Relaxed structures from a DFT study of these cases:
- the reaction O-H* + Mo(NtBu)2(NMe2)2 → O-Mo(NtBu)2(NMe2)* + HNMe2 (Mo(NtBu)2(NMe2)2 = bis(tert-butylimido)bis(dimethylamido)molybdenum) at a full inhibitor layer of acetic acid (bound by AcOH + OH* → C2H3O2* + H2O; 3.4 per nm²), less one molecule per cell, on amorphous SiO2 with 4.1 OH per nm²
- bis(tert-butylimido)bis(dimethylamido)molybdenum adsorbed on a full inhibitor layer of acetic acid (bound by AcOH + OH* → C2H3O2* + H2O; 3.4 per nm²), less one molecule per cell, on amorphous SiO2 with 4.1 OH per nm²
- the reaction [C2H3O2]* + Mo(NtBu)2(NMe2)2 → NMe2* + [C2H3O2]Mo(NtBu)2(NMe2) (Mo(NtBu)2(NMe2)2 = bis(tert-butylimido)bis(dimethylamido)molybdenum) at a full inhibitor layer of acetic acid (bound by AcOH + OH* → C2H3O2* + H2O; 3.4 per nm²), less one molecule per cell, on amorphous SiO2 with 4.1 OH per nm²
- the reaction O-H* + Mo(NtBu)2(NMe2)2 → O-Mo(NtBu)2(NMe2)* + HNMe2 (Mo(NtBu)2(NMe2)2 = bis(tert-butylimido)bis(dimethylamido)molybdenum) at a full inhibitor layer of acetic acid (bound by AcOH + OH* → C2H3O2* + H2O; 3.4 per nm²) on amorphous SiO2 with 4.1 OH per nm²
- bis(tert-butylimido)bis(dimethylamido)molybdenum adsorbed on a full inhibitor layer of acetic acid (bound by AcOH + OH* → C2H3O2* + H2O; 3.4 per nm²) on amorphous SiO2 with 4.1 OH per nm²
- the reaction [C2H3O2]* + Mo(NtBu)2(NMe2)2 → NMe2* + [C2H3O2]Mo(NtBu)2(NMe2) (Mo(NtBu)2(NMe2)2 = bis(tert-butylimido)bis(dimethylamido)molybdenum) at a full inhibitor layer of acetic acid (bound by AcOH + OH* → C2H3O2* + H2O; 3.4 per nm²) on amorphous SiO2 with 4.1 OH per nm²

They can include metastable forms and reference structures, such as a clean host or a free molecule. Learned potentials proposed many of the starting structures, and made any amorphous part.

A slab (C20H45MoN3O65Si29), relaxed in r2SCAN+rVV10 with the first 34 atoms held:
163
Lattice="12.0481 0 0 -0.1842 12.0409 0 0 0 32.5" pbc="T T F"
H 6.495 8.504 6
H 1.397 2.37 6.221
H 5.891 4.253 6.189
H 11.44 11.547 6.236
O 0.269 11.591 6.618
O 0.771 2.226 6.933
O 8.161 3.645 7.092
H 10.633 4.226 7.212
Si 6.606 3.958 7.436
Si 6.571 8.685 7.449
Si 0.771 0.764 7.654
O 7.192 10.182 7.744
H 2.94 4.14 7.884
Si 9.444 3.98 8.027
O 5.941 2.668 8.148
O 7.549 7.546 8.092
O 5.076 8.57 8.086
O 2.237 0.405 8.21
O 6.488 5.182 8.481
O 9.145 0.083 8.704
O 11.695 0.874 8.784
O 9.067 5.368 8.81
O 3.884 10.753 8.875
O 9.703 2.679 8.951
Si 7.654 6.183 8.968
Si 7.948 10.878 9.001
Si 3.326 0.06 9.347
Si 10.2 1.178 9.301
Si 4.285 9.267 9.312
O 8.806 9.659 9.647
O 2.968 8.441 9.835
O 6.863 11.426 10.101
O 5.329 9.28 10.562
O 2.308 11.819 10.685
Si 3.021 4.305 9.324
O 3.069 5.901 9.431
O 4.475 1.159 9.659
Si 5.356 2.514 9.654
O 4.376 3.737 9.997
O 1.801 3.621 10.146
O 7.354 6.401 10.553
Si 2.858 7.013 10.553
O 6.55 2.642 10.751
O 10.322 1.089 10.912
O 1.398 6.735 11.204
Si 9.206 9.468 11.215
O 10.691 9.998 11.491
O 11.75 3.253 11.559
O 4.121 7.036 11.583
O 9.06 3.184 11.726
Si 1.319 3.325 11.666
O 9.002 7.961 11.742
Si 7.11 11.476 11.707
Si 10.461 2.365 11.915
Si 4.959 8.408 11.917
Si 7.611 2.482 11.952
Si 7.669 7.064 11.997
Si 1.981 0.296 12.127
O 7.863 0.89 12.113
O 8.218 10.392 12.084
O 1.985 1.935 12.211
O 0.273 11.867 12.293
O 6.4 7.968 12.487
O 1.701 4.591 12.634
Si 1.171 6.141 12.704
O 5.872 11.166 12.697
Si 11.379 10.67 12.792
O 3.985 9.244 12.894
O 7.94 6.029 13.221
O 2.716 11.591 13.227
O 11.692 6.161 13.274
O 10.675 1.889 13.447
O 7.127 2.966 13.427
O 0.185 9.458 13.424
O 1.915 7.293 13.586
O 10.261 11.326 13.805
Si 3.336 10.284 13.962
H 5.58 5.853 14.347
Si 1.133 8.515 14.338
Si 5.875 11.357 14.325
Si 10.149 0.747 14.455
H 4.661 3.174 14.502
H 4.208 6.976 14.509
O 6.072 0.893 14.569
Si 7.238 1.973 14.713
Si 8.223 6.392 14.804
Si 11.246 6.557 14.799
O 9.724 7.019 14.845
O 8.651 1.2 14.875
O 2.28 9.49 14.903
O 7.202 10.599 14.939
O 4.508 10.798 14.927
C 5.069 6.541 15.019
O 7.246 7.654 15.222
O 0.87 0.123 15.26
O 0.117 7.778 15.367
O 1.603 5.187 15.5
C 5.933 7.648 15.547
C 4.494 3.107 15.579
O 11.423 5.19 15.732
H 4.221 2.071 15.788
O 10.874 0.732 15.948
H 3.691 3.783 15.861
C 0.6 4.664 15.929
O 8.056 5.254 15.891
H 4.68 5.993 15.877
H 9.351 9.741 15.886
H 1.013 2.616 16.022
O 6.882 2.819 16.059
C 0.071 0.246 16.157
O 5.496 8.531 16.238
C 5.733 3.466 16.339
C 7.488 10.747 16.267
C 0.599 3.378 16.686
C 8.668 9.948 16.708
H 11.653 3.095 17.015
O 6.838 11.474 16.974
H 8.295 8.989 17.078
O 5.745 4.304 17.209
H 1.279 3.465 17.535
H 9.159 10.47 17.528
C 0.133 11.928 17.585
H 0.002 7.077 17.716
H 11.678 10.978 17.788
H 1.198 11.806 17.759
Mo 8.092 5.253 17.93
H 10.693 8.186 17.941
H 4.504 7.112 18.04
H 11.932 0.632 18.251
N 9.731 5.745 18.343
H 9.056 1.727 18.45
H 6.218 8.888 18.418
C 11.39 7.522 18.458
H 10.089 3.17 18.565
N 8.045 3.524 18.843
N 6.971 6.292 18.754
H 6.61 1.99 18.966
C 9.213 2.677 18.981
H 0.128 4.949 18.992
H 4.413 5.697 19.106
C 4.624 6.766 19.066
H -0.046 8.116 19.142
C 10.628 6.448 19.237
C 6.333 8.555 19.448
C 6.89 2.921 19.479
H 6.039 3.595 19.461
C 6.049 7.054 19.564
H 3.903 7.296 19.694
C 11.625 5.428 19.802
H 7.34 8.792 19.795
H 9.408 2.441 20.038
H 9.128 7.804 20.005
H 5.624 9.109 20.067
H 11.103 4.658 20.372
C 9.855 7.089 20.388
H 7.122 2.666 20.523
H 0.294 5.925 20.461
H 9.319 6.324 20.951
C 6.187 6.596 21.02
H 6.02 5.52 21.1
H 10.539 7.609 21.063
H 7.18 6.822 21.405
H 5.449 7.111 21.64

A slab (C22H52MoN4O65Si29), relaxed in r2SCAN+rVV10 with the first 34 atoms held:
173
Lattice="12.0481 0 0 -0.1842 12.0409 0 0 0 32.5" pbc="T T F"
H 6.495 8.504 6
H 1.397 2.37 6.221
H 5.891 4.253 6.189
H 11.44 11.547 6.236
O 0.269 11.591 6.618
O 0.771 2.226 6.933
O 8.161 3.645 7.092
H 10.633 4.226 7.212
Si 6.606 3.958 7.436
Si 6.571 8.685 7.449
Si 0.771 0.764 7.654
O 7.192 10.182 7.744
H 2.94 4.14 7.884
Si 9.444 3.98 8.027
O 5.941 2.668 8.148
O 7.549 7.546 8.092
O 5.076 8.57 8.086
O 2.237 0.405 8.21
O 6.488 5.182 8.481
O 9.145 0.083 8.704
O 11.695 0.874 8.784
O 9.067 5.368 8.81
O 3.884 10.753 8.875
O 9.703 2.679 8.951
Si 7.654 6.183 8.968
Si 7.948 10.878 9.001
Si 3.326 0.06 9.347
Si 10.2 1.178 9.301
Si 4.285 9.267 9.312
O 8.806 9.659 9.647
O 2.968 8.441 9.835
O 6.863 11.426 10.101
O 5.329 9.28 10.562
O 2.308 11.819 10.685
Si 3.018 4.305 9.334
O 3.018 5.898 9.483
O 4.474 1.163 9.664
Si 5.365 2.514 9.664
O 4.387 3.746 9.992
O 1.806 3.605 10.155
O 7.308 6.465 10.52
Si 2.849 7.029 10.597
O 6.549 2.625 10.789
O 10.342 1.08 10.898
Si 9.208 9.472 11.211
O 1.42 6.789 11.323
O 10.688 10.026 11.454
O 11.749 3.264 11.566
O 4.136 7.047 11.599
Si 1.322 3.328 11.678
O 9.022 7.959 11.724
Si 7.111 11.463 11.717
O 9.068 3.154 11.831
Si 10.492 2.324 11.917
Si 4.97 8.417 11.926
O 7.958 0.846 12.048
Si 7.607 2.411 11.995
Si 7.664 7.101 11.96
Si 2.008 0.306 12.129
O 8.189 10.348 12.094
O 1.988 1.938 12.215
O 0.314 11.851 12.325
O 6.411 7.989 12.517
O 1.729 4.576 12.656
Si 1.185 6.118 12.796
Si 11.455 10.596 12.754
O 5.896 11.285 12.772
O 3.986 9.274 12.877
O 7.939 5.966 13.055
O 0.334 9.362 13.21
O 2.749 11.645 13.255
O 10.759 1.775 13.395
O 11.721 6.093 13.383
O 7.106 2.767 13.495
H 9.269 3.943 13.558
O 1.941 7.189 13.774
O 10.417 11.195 13.873
Si 3.35 10.305 13.956
H 5.577 4.683 14.09
H 5.234 6.387 14.324
Si 1.134 8.507 14.337
Si 5.934 11.318 14.426
Si 10.327 0.65 14.465
O 9.271 4.264 14.47
Si 8.575 5.724 14.532
H 3.8 2.48 14.816
H 11.931 3.711 14.767
C 5.238 5.417 14.825
O 6.253 0.793 14.921
O 8.807 1.008 14.857
Si 7.434 1.884 14.851
Si 11.316 6.515 14.943
O 9.712 6.818 14.887
O 2.248 9.547 14.873
O 7.163 10.328 14.9
O 4.523 10.762 14.95
H 4.24 5.172 15.182
O -0.01 7.951 15.33
H 2.258 2.058 15.539
O 11.377 0.902 15.717
C 3.335 2.065 15.714
O 7.446 5.891 15.692
C 11.941 3.952 15.83
H 3.716 1.058 15.867
H 9.244 9.24 15.876
N 11.887 5.387 16.039
C 6.188 5.455 15.977
O 7.373 2.891 16.099
H 11.085 3.454 16.295
H 0.819 3.572 16.268
C 7.367 10.176 16.255
H 7.976 8.173 16.463
C 8.41 9.17 16.572
H 4.187 7.629 16.731
C 11.196 0.317 16.931
C 3.668 2.935 16.886
O 3.109 4.075 17.014
H 2.467 7.347 17.044
O 6.707 10.801 17.043
O 5.913 5.193 17.117
O 10.072 11.634 17.141
H 3.157 8.977 17.239
C 8.077 2.882 17.303
C 3.346 7.91 17.369
H 1.191 0.38 17.508
O 8.865 3.751 17.526
C -0.037 5.738 17.45
H -0.089 6.819 17.586
H 8.745 9.308 17.595
H 7.917 0.798 17.69
O 4.501 2.57 17.757
H 0.928 5.388 17.83
C 0.219 0.687 17.9
H 0.255 1.772 18.015
H 11.212 5.274 18.04
C 7.702 1.749 18.184
H 6.624 1.778 18.352
H 5.778 8.037 18.609
C 3.665 7.605 18.837
H 0.035 0.21 18.858
Mo 4.1 4.47 18.964
N 3.889 6.196 18.97
H 8.251 1.808 19.12
H 4.814 9.422 19.135
C 4.946 8.344 19.245
H 6.72 5.962 19.359
H 1.585 7.515 19.442
H 2.324 9.117 19.624
C 2.497 8.043 19.726
H 0.273 3.78 19.783
N 5.767 4.197 19.963
H 7.805 4.713 19.971
N 2.949 3.742 20.062
C 6.821 5.18 20.105
H 0.816 5.399 20.248
H 5.202 8.12 20.282
C 0.661 4.381 20.607
H 5.197 2.317 20.702
H 1.376 1.736 20.832
H 2.712 7.825 20.773
H 6.924 2.686 20.856
C 5.913 3.11 20.908
C 1.978 3.798 21.126
H 6.798 5.636 21.107
H 11.961 4.399 21.403
C 1.749 2.371 21.639
H 5.761 3.461 21.941
H 2.726 5.685 21.874
H 2.685 1.945 22.003
C 2.533 4.68 22.25
H 1.021 2.365 22.453
H 3.469 4.268 22.627
H 1.818 4.739 23.075

A slab (C10H25NO63Si29), relaxed in r2SCAN+rVV10 with the first 34 atoms held:
128
Lattice="12.0481 0 0 -0.1842 12.0409 0 0 0 32.5" pbc="T T F"
H 6.495 8.504 6
H 1.397 2.37 6.221
H 5.891 4.253 6.189
H 11.44 11.547 6.236
O 0.269 11.591 6.618
O 0.771 2.226 6.933
O 8.161 3.645 7.092
H 10.633 4.226 7.212
Si 6.606 3.958 7.436
Si 6.571 8.685 7.449
Si 0.771 0.764 7.654
O 7.192 10.182 7.744
H 2.94 4.14 7.884
Si 9.444 3.98 8.027
O 5.941 2.668 8.148
O 7.549 7.546 8.092
O 5.076 8.57 8.086
O 2.237 0.405 8.21
O 6.488 5.182 8.481
O 9.145 0.083 8.704
O 11.695 0.874 8.784
O 9.067 5.368 8.81
O 3.884 10.753 8.875
O 9.703 2.679 8.951
Si 7.654 6.183 8.968
Si 7.948 10.878 9.001
Si 3.326 0.06 9.347
Si 10.2 1.178 9.301
Si 4.285 9.267 9.312
O 8.806 9.659 9.647
O 2.968 8.441 9.835
O 6.863 11.426 10.101
O 5.329 9.28 10.562
O 2.308 11.819 10.685
Si 3.011 4.302 9.333
O 3.009 5.895 9.485
O 4.475 1.164 9.664
Si 5.363 2.518 9.664
O 4.38 3.747 9.99
O 1.8 3.597 10.152
O 7.309 6.466 10.518
Si 2.847 7.03 10.594
O 6.546 2.649 10.789
O 10.331 1.075 10.899
Si 9.214 9.484 11.21
O 1.412 6.796 11.316
O 10.701 10.016 11.453
O 11.75 3.246 11.576
O 4.133 7.046 11.598
Si 1.323 3.317 11.677
O 9.024 7.971 11.721
Si 7.108 11.469 11.716
O 9.07 3.161 11.828
Si 10.483 2.316 11.923
Si 4.972 8.415 11.928
Si 7.603 2.434 11.996
Si 7.674 7.107 11.951
Si 2.004 0.298 12.131
O 7.926 0.864 12.05
O 8.203 10.369 12.092
O 1.995 1.932 12.218
O 0.303 11.859 12.319
O 6.412 7.975 12.52
O 1.723 4.577 12.646
Si 1.174 6.117 12.781
Si 11.448 10.605 12.758
O 5.889 11.263 12.761
O 3.988 9.262 12.888
O 7.987 5.963 13.03
O 0.332 9.38 13.24
O 2.724 11.616 13.26
O 10.725 1.779 13.409
O 11.711 6.087 13.377
O 7.122 2.818 13.498
H 9.28 3.866 13.676
H 5.814 5.093 13.753
O 1.927 7.181 13.767
O 10.393 11.202 13.853
Si 3.345 10.29 13.97
Si 1.132 8.502 14.347
H 4.578 6.21 14.378
Si 5.909 11.349 14.413
Si 10.275 0.642 14.468
Si 8.573 5.728 14.521
O 9.243 4.254 14.559
C 5.234 5.373 14.626
H 11.954 3.731 14.671
O 6.167 0.849 14.841
O 8.736 0.984 14.806
Si 7.393 1.888 14.833
H 4.59 4.545 14.923
Si 11.326 6.499 14.942
O 9.719 6.797 14.918
O 2.265 9.51 14.899
O 7.131 10.386 14.941
O 4.514 10.768 14.954
O -0.004 7.929 15.341
O 11.279 0.9 15.749
C -0.016 3.928 15.739
O 7.41 5.89 15.651
C 6.06 5.762 15.816
N 11.915 5.349 16.013
H 9.018 9.045 16.003
H 0.958 3.561 16.084
O 7.225 2.827 16.156
H 11.245 3.359 16.238
C 7.336 10.311 16.308
H 7.571 8.245 16.611
C 8.179 9.15 16.687
C 11.039 0.251 16.919
O 5.594 5.982 16.898
O 6.819 11.106 17.046
O 10.026 11.42 16.985
O 9.168 2.544 17.268
C 8.028 2.922 17.265
C -0.019 5.654 17.433
H 11.937 6.726 17.608
H 0.888 0.791 17.721
H 8.525 9.272 17.707
H 0.958 5.334 17.809
C 11.892 0.754 18.031
H 11.254 5.137 18.012
H 6.959 4.542 18.131
H 11.578 1.776 18.255
C 7.302 3.543 18.407
H 6.411 2.954 18.628
H 11.77 0.128 18.909
H 7.952 3.586 19.275

A molecule (C12H27MoN3O2), relaxed in r2SCAN+rVV10:
45
C12H27MoN3O2
C -1.054 -2.583 -3.89
C -0.562 -1.624 -2.857
O -1.357 -1.211 -1.945
O 0.628 -1.217 -2.837
H -1.076 -3.581 -3.447
H -0.39 -2.595 -4.75
H -2.071 -2.333 -4.184
Mo 0.172 -0.072 -0.91
C -1.448 2.087 1.96
C -2.02 1.609 0.621
C -2.561 2.802 -0.176
C -3.136 0.582 0.847
N -0.979 0.976 -0.139
H -1.071 1.242 2.538
H -2.221 2.591 2.544
H -0.625 2.784 1.794
H -2.942 2.468 -1.141
H -3.371 3.288 0.372
H -1.773 3.536 -0.349
H -2.759 -0.272 1.41
H -3.514 0.221 -0.109
H -3.956 1.039 1.405
C 2.006 -2.924 1.449
C 1.176 -1.643 1.584
C -0.136 -1.939 2.314
C 1.974 -0.574 2.339
N 0.904 -1.15 0.259
H 2.242 -3.329 2.436
H 1.452 -3.677 0.886
H 2.938 -2.717 0.922
H -0.726 -1.027 2.409
H -0.724 -2.67 1.756
H 0.059 -2.335 3.313
H 1.393 0.347 2.409
H 2.904 -0.355 1.812
H 2.213 -0.919 3.347
C 1.55 2.629 -1.347
N 1.57 1.186 -1.438
C 2.892 0.676 -1.744
H 0.549 2.981 -1.112
H 1.865 3.083 -2.296
H 2.242 2.984 -0.569
H 3.612 0.967 -0.965
H 3.249 1.077 -2.701
H 2.881 -0.409 -1.82

A slab (C20H50MoN4O64Si29), relaxed in r2SCAN+rVV10 with the first 34 atoms held:
168
Lattice="12.0481 0 0 -0.1842 12.0409 0 0 0 30" pbc="T T F"
H 6.495 8.504 6
H 1.397 2.37 6.221
H 5.891 4.253 6.189
H 11.44 11.547 6.236
O 0.269 11.591 6.618
O 0.771 2.226 6.933
O 8.161 3.645 7.092
H 10.633 4.226 7.212
Si 6.606 3.958 7.436
Si 6.571 8.685 7.449
Si 0.771 0.764 7.654
O 7.192 10.182 7.744
H 2.94 4.14 7.884
Si 9.444 3.98 8.027
O 5.941 2.668 8.148
O 7.549 7.546 8.092
O 5.076 8.57 8.086
O 2.237 0.405 8.21
O 6.488 5.182 8.481
O 9.145 0.083 8.704
O 11.695 0.874 8.784
O 9.067 5.368 8.81
O 3.884 10.753 8.875
O 9.703 2.679 8.951
Si 7.654 6.183 8.968
Si 7.948 10.878 9.001
Si 3.326 0.06 9.346
Si 10.2 1.178 9.301
Si 4.285 9.267 9.312
O 8.806 9.659 9.647
O 2.968 8.441 9.835
O 6.863 11.426 10.101
O 5.329 9.28 10.562
O 2.308 11.819 10.685
Si 2.996 4.301 9.329
O 2.993 5.895 9.476
O 4.471 1.166 9.664
Si 5.349 2.526 9.655
O 4.366 3.751 9.985
O 1.789 3.581 10.136
O 7.316 6.465 10.522
Si 2.841 7.027 10.59
O 6.538 2.672 10.757
O 10.337 1.099 10.906
Si 9.21 9.489 11.215
O 1.412 6.787 11.32
O 10.695 10.022 11.48
O 11.743 3.277 11.572
O 4.135 7.04 11.587
Si 1.314 3.316 11.666
O 9.01 7.98 11.745
Si 7.113 11.49 11.708
O 9.051 3.182 11.756
Si 10.462 2.365 11.926
Si 4.971 8.408 11.923
Si 7.599 2.481 11.956
Si 7.672 7.089 11.962
Si 2.017 0.296 12.136
O 7.884 0.899 12.051
O 8.213 10.397 12.093
O 1.979 1.926 12.211
O 0.335 11.82 12.362
O 6.409 7.964 12.524
O 1.754 4.571 12.62
O 5.891 11.241 12.743
Si 1.22 6.104 12.795
Si 11.428 10.609 12.796
O 3.992 9.252 12.891
O 7.975 5.934 13.04
O 2.776 11.63 13.25
O 0.234 9.348 13.329
O 10.736 1.811 13.407
O 7.055 2.881 13.44
O 11.754 6.07 13.406
O 1.962 7.224 13.725
O 10.388 11.246 13.884
H 5.61 4.779 14.03
Si 3.36 10.292 13.968
H 5.127 6.438 14.33
Si 1.148 8.493 14.358
Si 5.901 11.373 14.378
Si 10.248 0.698 14.468
Si 8.549 5.709 14.531
O 9.211 4.239 14.59
O 8.675 1.028 14.711
Si 7.337 1.919 14.728
O 6.106 0.884 14.768
C 5.207 5.451 14.791
Si 11.282 6.523 14.905
O 9.699 6.815 14.875
O 2.256 9.536 14.884
O 7.166 10.491 14.961
O 4.549 10.738 14.951
H 4.225 5.115 15.115
O 0.076 7.832 15.393
H 9.475 3.888 15.461
O 1.597 4.982 15.554
H 2.096 0.626 15.702
O 7.411 5.944 15.678
O 11.003 0.812 15.888
H 9.458 9.573 15.877
C 6.132 5.528 15.961
O 7.22 2.775 16.127
O 11.495 5.352 16.061
H 3.296 7.256 16.129
C 7.631 10.586 16.239
C 0.67 4.815 16.308
H 5.475 8.457 16.428
H 8.142 8.531 16.379
H 4.24 1.265 16.468
H 10.602 1.444 16.499
C 8.603 9.504 16.555
H 0.941 11.502 16.625
C 1.857 0.259 16.712
O 9.278 2.913 16.997
O 7.276 11.464 16.988
O 5.838 5.304 17.101
H 1.38 1.093 17.249
C 8.075 2.812 17.166
C 3.1 7.452 17.194
H 2.023 7.536 17.333
N 2.864 11.844 17.393
C 4.065 0.833 17.46
C 5.195 8.592 17.487
H 11.928 3.334 17.613
C 0.704 4.047 17.584
N 3.758 8.662 17.633
H 8.932 9.589 17.586
H 1.661 3.545 17.692
H 3.467 6.574 17.745
H 5.011 0.422 17.813
H 5.661 9.513 17.839
H 5.617 7.746 18.048
H 11.278 8.293 18.033
H 3.766 1.652 18.135
H 10.98 10.836 18.146
H 0.55 4.743 18.412
C 7.394 2.74 18.479
H 6.608 3.497 18.509
Mo 2.924 10.218 18.503
H 6.913 1.761 18.557
N 1.251 9.783 18.819
C 11.445 8.284 19.111
C 11.148 10.779 19.223
H 8.106 2.876 19.287
H 0.063 7.451 19.349
H 11.602 11.719 19.544
H 10.491 8.122 19.619
C 0.032 9.607 19.561
H 10.185 10.665 19.728
N 3.909 10.628 19.895
H 6.341 11.649 20.006
H 5.367 0.83 20.562
H 6.041 9.231 20.655
C 5.689 11.941 20.831
C 0.317 9.577 21.063
C 4.655 10.838 21.101
H 1.009 8.767 21.3
H 0.774 10.518 21.374
C 5.373 9.532 21.464
H 4.644 8.735 21.621
H 11.442 9.429 21.63
H 6.485 0.079 21.719
H 3.362 0.124 21.965
C 3.722 11.259 22.24
H 5.96 9.657 22.378
H 2.996 10.47 22.442
H 4.29 11.453 23.152

A slab (C20H50MoN4O64Si29), relaxed in r2SCAN+rVV10 with the first 34 atoms held:
168
Lattice="12.0481 0 0 -0.1842 12.0409 0 0 0 30" pbc="T T F"
H 6.495 8.504 6
H 1.397 2.37 6.221
H 5.891 4.253 6.189
H 11.44 11.547 6.236
O 0.269 11.591 6.618
O 0.771 2.226 6.933
O 8.161 3.645 7.092
H 10.633 4.226 7.212
Si 6.606 3.958 7.436
Si 6.571 8.685 7.449
Si 0.771 0.764 7.654
O 7.192 10.182 7.744
H 2.94 4.14 7.884
Si 9.444 3.98 8.027
O 5.941 2.668 8.148
O 7.549 7.546 8.092
O 5.076 8.57 8.086
O 2.237 0.405 8.21
O 6.488 5.182 8.481
O 9.145 0.083 8.704
O 11.695 0.874 8.784
O 9.067 5.368 8.81
O 3.884 10.753 8.875
O 9.703 2.679 8.951
Si 7.654 6.183 8.968
Si 7.948 10.878 9.001
Si 3.326 0.06 9.346
Si 10.2 1.178 9.301
Si 4.285 9.267 9.312
O 8.806 9.659 9.647
O 2.968 8.441 9.835
O 6.863 11.426 10.101
O 5.329 9.28 10.562
O 2.308 11.819 10.685
Si 2.999 4.301 9.329
O 2.99 5.895 9.477
O 4.47 1.167 9.664
Si 5.351 2.526 9.656
O 4.371 3.754 9.984
O 1.797 3.578 10.141
O 7.312 6.461 10.521
Si 2.842 7.026 10.591
O 6.539 2.672 10.759
O 10.341 1.102 10.904
Si 9.206 9.483 11.217
O 1.418 6.786 11.33
O 10.695 10 11.491
O 11.747 3.284 11.565
O 4.138 7.04 11.586
Si 1.317 3.313 11.67
O 9.007 7.972 11.742
Si 7.112 11.493 11.711
O 9.055 3.184 11.754
Si 10.467 2.37 11.92
Si 4.975 8.406 11.921
O 7.894 0.9 12.043
Si 7.604 2.482 11.956
Si 7.669 7.085 11.961
Si 2.004 0.29 12.13
O 8.207 10.392 12.094
O 1.975 1.92 12.216
O 0.321 11.818 12.344
O 6.413 7.968 12.522
O 1.762 4.564 12.63
Si 1.23 6.098 12.804
Si 11.432 10.601 12.797
O 5.895 11.264 12.76
O 4.009 9.248 12.902
O 7.956 5.933 13.046
O 2.751 11.598 13.236
O 0.262 9.357 13.34
O 10.754 1.814 13.398
O 7.063 2.878 13.441
O 11.766 6.063 13.416
O 1.975 7.214 13.739
O 10.393 11.24 13.883
Si 3.361 10.285 13.967
H 5.563 4.858 14.122
H 5.233 6.567 14.333
Si 1.162 8.486 14.368
Si 5.898 11.396 14.397
Si 10.27 0.7 14.459
Si 8.562 5.719 14.525
O 9.242 4.256 14.566
O 8.698 1.032 14.698
Si 7.362 1.928 14.734
O 6.122 0.902 14.807
C 5.223 5.603 14.845
O 9.702 6.845 14.838
Si 11.28 6.529 14.907
O 2.281 9.515 14.908
O 7.144 10.494 14.987
O 4.531 10.772 14.956
H 3.312 1.241 15.092
H 4.215 5.372 15.179
H 9.519 3.905 15.432
O 0.089 7.825 15.4
H 1.891 2.186 15.544
O 1.523 4.957 15.617
O 7.462 5.937 15.709
H 9.442 9.518 15.811
O 11.057 0.813 15.862
C 2.568 1.387 15.884
H 1.986 0.472 16
C 6.153 5.662 16.013
O 7.284 2.815 16.114
O 11.425 5.363 16.079
H 4.78 2.835 16.229
C 7.689 10.632 16.232
C 0.574 4.778 16.343
H 10.701 1.479 16.464
H 8.121 8.563 16.451
C 8.632 9.523 16.543
H 3.37 3.801 16.682
O 9.34 2.898 16.987
C 4.001 2.96 16.991
H -0.087 10.635 17.007
O 7.419 11.557 16.955
N 3.22 1.744 17.126
C 8.136 2.823 17.157
O 5.843 5.537 17.163
H 9.032 9.649 17.544
H 1.369 3.251 17.621
C 0.55 3.968 17.594
H 3.657 10.146 17.59
H 11.633 3.478 17.716
H 1.038 9.458 17.714
H 5.403 9.973 17.791
H 4.484 3.219 17.931
C 0.145 10.056 17.903
H 11.362 9.376 18.106
C 4.465 10.187 18.32
H 11.209 0.452 18.431
H 0.661 4.661 18.434
H 6.757 1.941 18.485
C 7.447 2.787 18.467
H 6.845 3.697 18.553
Mo 3.199 0.701 18.794
N 1.539 11.796 18.801
N 4.521 11.484 18.966
H 4.312 9.385 19.057
C 0.385 10.993 19.094
H 8.168 2.725 19.276
C 11.21 11.889 19.319
H 6.587 11.473 19.368
H 10.32 11.286 19.517
C 5.629 11.58 19.894
H 2.672 4.422 20.008
N 3.38 1.864 20.102
H 11.563 0.512 20.168
H 1.538 9.527 20.198
H 5.796 0.5 20.405
C 0.669 10.169 20.355
H 11.857 9.543 20.606
H 0.898 2.711 20.68
H 4.305 4.29 20.662
H 5.576 10.785 20.654
C 3.249 4.133 20.888
C 2.99 2.661 21.233
H 0.879 10.83 21.197
C 1.508 2.444 21.546
H 2.97 4.782 21.721
H 1.323 1.394 21.779
H 4.907 2.388 22.209
C 3.848 2.247 22.434
H 1.199 3.055 22.398
H 3.684 1.195 22.672
H 3.597 2.849 23.31
